Relaxed point defects in MgTeBi (R-3m)

Each is one defect in a periodic cell, named by the atoms that it adds and removes. Nearby atoms may have rearranged, and its site needn't be the most stable one. Unless it was free, the lattice is the bulk crystal's, which may come from another functional.

One Mg vacancy (Bi20Mg19Te20), relaxed in r2SCAN:
59
Lattice="11.484 -3.9782 0 -4.5936 2.6521 -11.7548 -11.484 19.8909 0" pbc="T T T"
Mg 4.368 0.142 -10.799
Mg 2.282 3.691 -10.808
Mg -11.24 20.042 -10.812
Mg -2.307 3.97 -10.718
Mg -4.635 7.923 -10.697
Mg 0 7.906 -10.689
Mg -6.9 11.887 -10.69
Mg -2.256 11.963 -10.684
Mg -9.171 15.965 -10.703
Mg -4.577 15.966 -10.707
Te 0.046 5.242 -9.956
Te -4.648 5.259 -9.953
Te -11.463 17.331 -9.951
Te -6.876 17.322 -9.954
Te -13.7 21.19 -9.966
Te -6.967 9.224 -9.949
Te -2.307 9.277 -9.926
Te -9.192 13.278 -9.932
Te -4.602 13.273 -9.932
Te 2.303 1.322 -9.419
Bi 4.622 -0.016 -6.577
Bi -2.322 3.953 -6.589
Bi 2.293 3.956 -6.611
Bi -4.605 7.942 -6.646
Bi -0.01 7.944 -6.646
Bi -6.898 11.942 -6.643
Bi -2.298 11.951 -6.646
Bi -9.182 15.926 -6.649
Bi -4.587 15.951 -6.587
Bi -11.472 19.894 -6.613
Bi -2.313 6.623 -5.062
Bi 2.289 6.636 -5.076
Bi -4.598 10.604 -5.09
Bi -0.003 10.606 -5.092
Bi -6.897 14.596 -5.066
Bi -2.304 14.586 -5.052
Bi -0.012 2.641 -5.04
Bi 4.6 2.644 -5.044
Bi -9.181 18.553 -5.046
Bi 6.898 -1.333 -4.937
Te 6.883 1.131 -1.854
Te 2.31 1.321 -1.862
Te 0.005 13.27 -1.862
Te -6.712 17.339 -1.859
Te 9.024 -2.547 -1.847
Te -0.025 5.288 -1.844
Te 4.589 5.301 -1.846
Te -2.302 9.273 -1.849
Te 2.308 9.284 -1.842
Te -4.585 13.294 -1.849
Mg -9.078 18.499 -1.152
Mg -0.079 2.559 -1.141
Mg 4.699 2.593 -1.138
Mg -2.421 6.569 -1.134
Mg 2.273 6.619 -1.082
Mg -4.597 10.638 -1.091
Mg -0.003 10.618 -1.085
Mg -6.895 14.722 -1.136
Mg -2.267 14.723 -1.139
